Relaxed surfaces of CuMg5O6 (C2/m)

Miller indices refer to the conventional cell with roughly a = 5.3 Å, b = 8.9 Å, c = 5.3 Å, beta = 112.2°. A slab's termination, or an adsorbate's site, needn't be the most stable one. Unless it was free, the lattice is the bulk crystal's, which may come from another functional.

A (10-1) slab (10 Cu, 50 Mg and 60 O atoms), relaxed in r2SCAN:
120
Lattice="8.7955 0 0 0 11.7226 0 0 0 23.2936" pbc="T T F"
O 0 0.006 7.095
O 0 5.867 7.095
Cu 4.398 1.47 7.237
Cu 4.398 7.331 7.237
O 2.952 0.027 7.31
O 5.844 0.027 7.31
Mg 1.46 1.455 7.332
Mg 7.335 1.455 7.332
O 0 2.937 7.348
O 2.939 2.914 7.316
O 5.857 2.914 7.316
Mg 1.441 4.421 7.339
Mg 4.398 4.402 7.33
Mg 7.355 4.421 7.339
O 2.952 5.889 7.31
O 5.844 5.889 7.31
Mg 1.46 7.316 7.332
Mg 7.335 7.316 7.332
O 0 8.798 7.348
O 2.939 8.776 7.316
O 5.857 8.776 7.316
Mg 1.441 10.282 7.339
Mg 4.398 10.263 7.33
Mg 7.355 10.282 7.339
O 4.398 4.4 9.365
O 4.398 10.261 9.365
Cu 0 0.007 9.465
Mg 2.962 0.01 9.472
Mg 5.834 0.01 9.472
O 1.457 1.444 9.478
O 7.338 1.444 9.478
Mg 0 2.937 9.457
Mg 2.972 2.931 9.47
Mg 5.824 2.931 9.47
O 1.458 4.431 9.455
O 7.338 4.431 9.455
Cu 0 5.868 9.465
Mg 2.962 5.871 9.472
Mg 5.834 5.871 9.472
O 1.457 7.305 9.478
O 7.338 7.305 9.478
Mg 0 8.798 9.457
Mg 2.972 8.792 9.47
Mg 5.824 8.792 9.47
O 1.458 10.292 9.455
O 7.338 10.292 9.455
O 4.398 1.469 9.617
O 4.398 7.331 9.617
O 0 2.94 11.509
O 0 8.801 11.509
Mg 1.433 1.472 11.647
Mg 4.398 1.472 11.647
Mg 7.363 1.472 11.647
O 2.924 2.965 11.635
O 5.871 2.965 11.635
Mg 1.445 4.403 11.647
Cu 4.398 4.403 11.647
Mg 7.351 4.403 11.647
Mg 1.433 7.334 11.647
Mg 4.398 7.334 11.647
Mg 7.363 7.334 11.647
O 2.924 8.827 11.635
O 5.871 8.827 11.635
Mg 1.445 10.264 11.647
Cu 4.398 10.264 11.647
Mg 7.351 10.264 11.647
O 2.924 5.841 11.659
O 5.871 5.841 11.659
O 2.924 11.702 11.659
O 5.871 11.702 11.659
O 0 0.005 11.785
O 0 5.867 11.785
O 4.398 1.476 13.676
O 4.398 7.337 13.676
Mg 0 0.008 13.837
Mg 2.972 0.014 13.824
Mg 5.824 0.014 13.824
O 1.457 1.501 13.816
O 7.338 1.501 13.816
Cu 0 2.938 13.828
Mg 2.962 2.935 13.821
Mg 5.834 2.935 13.821
O 1.458 4.375 13.838
O 7.338 4.375 13.838
Mg 0 5.87 13.837
Mg 2.972 5.875 13.824
Mg 5.824 5.875 13.824
O 1.457 7.363 13.816
O 7.338 7.363 13.816
Cu 0 8.799 13.828
Mg 2.962 8.797 13.821
Mg 5.834 8.797 13.821
O 1.458 10.237 13.838
O 7.338 10.237 13.838
O 4.398 4.406 13.929
O 4.398 10.268 13.929
O 0 0.008 15.946
O 0 5.87 15.946
O 2.939 0.031 15.978
O 5.857 0.031 15.978
Mg 1.46 1.49 15.961
Mg 7.335 1.49 15.961
O 2.952 2.918 15.983
O 5.844 2.918 15.983
Mg 1.441 4.386 15.954
Mg 4.398 4.405 15.963
Mg 7.355 4.386 15.954
O 2.939 5.892 15.978
O 5.857 5.892 15.978
Mg 1.46 7.351 15.961
Mg 7.335 7.351 15.961
O 2.952 8.779 15.983
O 5.844 8.779 15.983
Mg 1.441 10.247 15.954
Mg 7.355 10.247 15.954
Mg 4.398 10.266 15.963
Cu 4.398 1.475 16.057
Cu 4.398 7.337 16.057
O 0 2.939 16.199
O 0 8.8 16.199

A (131) slab (10 Cu, 50 Mg and 60 O atoms), relaxed in r2SCAN:
120
Lattice="9.0129 0 0 3.5871 12.0086 0 0 0 22.6553" pbc="T T F"
O 3.119 3.018 7.095
O 6.151 2.99 7.132
O 9.171 3.022 7.13
Cu 1.721 4.502 7.068
O 3.288 5.986 7.124
O 9.338 5.987 7.13
O 3.438 8.994 7.132
O 6.458 9.026 7.13
O 9.419 9.023 7.095
Cu 8.021 10.506 7.068
O 6.626 11.991 7.13
O 9.588 11.99 7.124
O 0.01 0.013 7.159
Mg 1.591 1.538 7.203
Mg 4.583 1.475 7.163
Mg 7.587 1.501 7.197
Mg 4.695 4.479 7.2
Mg 7.746 4.514 7.187
O 6.31 6.017 7.159
Mg 4.874 7.506 7.197
Mg 7.891 7.542 7.203
Mg 10.883 7.479 7.163
Mg 5.033 10.518 7.187
Mg 10.995 10.483 7.2
Cu 0.004 0.008 9.232
O 4.594 1.493 9.234
O 7.617 1.495 9.233
O 1.679 1.587 9.24
Mg 6.139 3.009 9.25
Mg 9.215 3.024 9.242
O 4.62 4.411 9.236
O 7.715 4.518 9.223
Mg 3.253 5.957 9.242
Cu 6.304 6.012 9.232
O 4.904 7.499 9.233
O 10.894 7.497 9.234
O 7.979 7.592 9.24
Mg 3.426 9.013 9.25
Mg 6.502 9.028 9.242
O 10.92 10.416 9.236
O 5.002 10.522 9.223
Mg 9.553 11.962 9.242
Mg 3.014 0 9.269
Mg 3.132 3.013 9.25
Mg 9.314 6.005 9.269
Mg 9.432 9.017 9.25
O 1.696 4.507 9.352
O 7.996 10.512 9.352
O 5.975 0.04 11.305
O 8.994 0.016 11.29
Mg 1.584 1.49 11.325
Cu 4.578 1.501 11.328
Mg 7.572 1.512 11.33
O 6.261 3.082 11.301
Mg 4.747 4.486 11.282
Mg 7.728 4.503 11.328
O 3.262 6.045 11.305
O 6.281 6.02 11.29
Mg 4.859 7.516 11.33
Mg 7.884 7.494 11.325
Cu 10.878 7.505 11.328
O 3.548 9.086 11.301
Mg 5.015 10.508 11.328
Mg 11.047 10.49 11.282
O 3.181 2.962 11.35
O 9.175 2.987 11.366
Mg 1.696 4.521 11.373
O 9.195 5.925 11.354
O 6.462 8.991 11.366
O 9.481 8.966 11.35
Mg 7.996 10.525 11.373
O 6.482 11.929 11.354
O 4.747 4.499 13.304
O 11.047 10.503 13.304
O 7.477 1.415 13.416
O 1.539 1.507 13.423
O 4.562 1.51 13.421
Mg 3.19 3.049 13.414
Mg 6.142 3.002 13.387
Cu 9.152 2.994 13.423
O 7.741 4.488 13.433
O 1.823 4.595 13.419
Mg 3.311 5.994 13.405
Mg 6.241 5.982 13.414
Mg 9.317 5.998 13.406
O 4.764 7.419 13.416
O 7.839 7.511 13.423
O 10.862 7.514 13.421
Mg 3.429 9.006 13.387
Cu 6.439 8.999 13.423
Mg 9.49 9.053 13.414
O 5.029 10.493 13.433
O 8.123 10.599 13.419
Mg 6.605 12.002 13.406
Mg 9.611 11.998 13.405
Mg 12.541 11.987 13.414
O 3.005 0.013 15.523
Mg 1.569 1.501 15.458
Mg 4.573 1.528 15.492
Mg 7.565 1.464 15.452
O 3.156 3.02 15.532
O 6.118 3.019 15.526
O 9.146 2.989 15.497
Mg 1.749 4.528 15.455
Mg 7.71 4.492 15.469
O 6.285 5.985 15.525
O 9.305 6.017 15.523
Mg 4.852 7.469 15.452
Mg 7.869 7.505 15.458
Mg 10.873 7.532 15.492
O 3.405 9.024 15.526
O 6.433 8.994 15.497
O 9.456 9.025 15.532
Mg 4.997 10.497 15.469
Mg 8.049 10.532 15.455
O 12.585 11.989 15.525
Cu 4.722 4.505 15.588
O 3.324 5.988 15.561
Cu 11.022 10.509 15.588
O 9.624 11.993 15.561
